Relaxed structures: PdSiS3

In PdSiS3, one Pd atom in 6 was replaced by Fe or Bi. All runs used one cell of 30 atoms, in which the atoms and the lattice relaxed.

Fe substituting for Pd in PdSiS3 (C2/m), 1 in 6, spin-polarized, relaxed in r2SCAN+rVV10 (doubtful):
30
Lattice="6.8643 -5.095 0.483 -6.8643 -5.095 -0.483 2.4113 0 -8.7779" pbc="T T T"
S 0.406 -6.785 -8.365
S 0.406 -3.405 -8.365
S 7.377 -5.095 -7.891
Si 0.775 -8.479 -7.083
Si 0.651 -5.095 -7.058
Si 0.775 -1.711 -7.083
S 2.751 -8.456 -6.334
S 2.635 -5.095 -6.263
S 2.751 -1.734 -6.334
S -0.941 -5.095 -5.609
S 6.063 -6.782 -5.153
Fe -4.089 -5.095 -5.168
S 6.063 -3.408 -5.153
Pd 2.77 -6.806 -4.676
Pd 2.77 -3.384 -4.676
Pd -0.374 -6.791 -4.096
Pd -0.374 -3.398 -4.096
S -3.554 -6.826 -3.59
Pd 6.574 -5.095 -3.623
S -3.554 -3.364 -3.59
S 3.241 -5.095 -3.146
S -0.26 -8.494 -2.507
S -0.34 -5.095 -2.492
S -0.26 -1.696 -2.507
Si 1.721 -8.473 -1.708
Si 1.651 -5.095 -1.715
Si 1.721 -1.717 -1.708
S -4.924 -5.095 -0.899
S 1.87 -6.776 -0.391
S 1.87 -3.414 -0.391

Fe substituting for Pd in PdSiS3 (C2/m), 1 in 6, spin-polarized, relaxed in rVV10 (doubtful):
30
Lattice="7.0411 -5.1667 0.2257 -7.0411 -5.1667 -0.2257 2.7897 0 -8.596" pbc="T T T"
S 0.881 -6.887 -8.316
S 0.881 -3.446 -8.316
S 7.906 -5.167 -8.101
Si 1.044 -8.614 -6.995
Si 1.044 -5.167 -6.982
Si 1.044 -1.719 -6.995
S 2.998 -8.666 -6.079
S 3.023 -5.167 -6.121
S 2.998 -1.667 -6.079
S -0.676 -5.167 -5.663
S 6.375 -6.887 -5.441
S 6.375 -3.446 -5.441
Fe -4.104 -5.167 -4.73
Pd 3.034 -6.907 -4.507
Pd 3.034 -3.426 -4.507
Pd -0.241 -6.889 -4.089
Pd -0.241 -3.444 -4.089
Pd 6.833 -5.167 -3.867
S -3.611 -6.829 -3.205
S -3.611 -3.505 -3.205
S 3.476 -5.167 -2.941
S -0.219 -8.612 -2.467
S -0.217 -5.167 -2.465
S -0.219 -1.721 -2.467
Si 1.767 -8.616 -1.602
Si 1.773 -5.167 -1.615
Si 1.767 -1.718 -1.602
S -5.13 -5.167 -0.49
S 1.931 -6.889 -0.282
S 1.931 -3.444 -0.282

Bi substituting for Pd in PdSiS3 (C2/m), 1 in 6, spin-polarized, relaxed in r2SCAN+rVV10 (doubtful):
30
Lattice="6.9151 -5.1549 0.4175 -6.9151 -5.1549 -0.4175 2.5377 0 -8.7874" pbc="T T T"
S 0.597 -6.824 -8.46
S 0.597 -3.486 -8.46
S 7.58 -5.155 -7.975
Si 0.822 -8.522 -7.154
Si 0.822 -1.788 -7.154
Si 0.783 -5.155 -7.105
S 2.833 -8.445 -6.39
S 2.833 -1.864 -6.39
S 2.762 -5.155 -6.256
S -0.766 -8.51 -5.738
S -0.819 -5.155 -5.681
S -0.766 -1.8 -5.738
Bi -4.695 -5.155 -4.964
Pd 2.874 -6.845 -4.651
Pd 2.874 -3.464 -4.651
Pd -0.274 -6.846 -4.15
Pd -0.274 -3.464 -4.15
Pd 6.503 -5.155 -3.695
S -3.486 -7.024 -3.405
S -3.486 -3.286 -3.405
S 3.356 -5.155 -3.107
S -0.198 -8.499 -2.491
S -0.226 -5.155 -2.536
S -0.198 -1.811 -2.491
Si 1.736 -5.155 -1.678
Si 1.748 -8.517 -1.642
Si 1.748 -1.793 -1.642
S -4.959 -5.155 -0.834
S 1.957 -6.822 -0.328
S 1.957 -3.488 -0.328

Bi substituting for Pd in PdSiS3 (C2/m), 1 in 6, spin-polarized, relaxed in rVV10:
30
Lattice="6.9533 -5.232 0.4433 -6.9533 -5.232 -0.4433 2.5191 0 -8.7893" pbc="T T T"
S 0.54 -6.93 -8.505
S 0.54 -3.534 -8.505
S 7.574 -5.232 -8.013
Si 0.802 -8.657 -7.196
Si 0.802 -1.807 -7.196
Si 0.743 -5.232 -7.141
S 2.843 -8.568 -6.451
S 2.843 -1.896 -6.451
S 2.755 -5.232 -6.311
S -0.792 -8.654 -5.742
S -0.868 -5.232 -5.69
S -0.792 -1.81 -5.742
Bi -4.675 -5.232 -5.009
Pd 2.883 -6.946 -4.675
Pd 2.883 -3.518 -4.675
Pd -0.311 -6.949 -4.128
Pd -0.311 -3.515 -4.128
Pd 6.541 -5.232 -3.649
S -3.498 -7.139 -3.409
S -3.498 -3.325 -3.409
S 3.371 -5.232 -3.099
S -0.259 -5.232 -2.487
S -0.221 -8.64 -2.449
S -0.221 -1.824 -2.449
Si 1.759 -8.649 -1.603
Si 1.737 -5.232 -1.648
Si 1.759 -1.815 -1.603
S -4.973 -5.232 -0.802
S 1.962 -6.923 -0.281
S 1.962 -3.541 -0.281
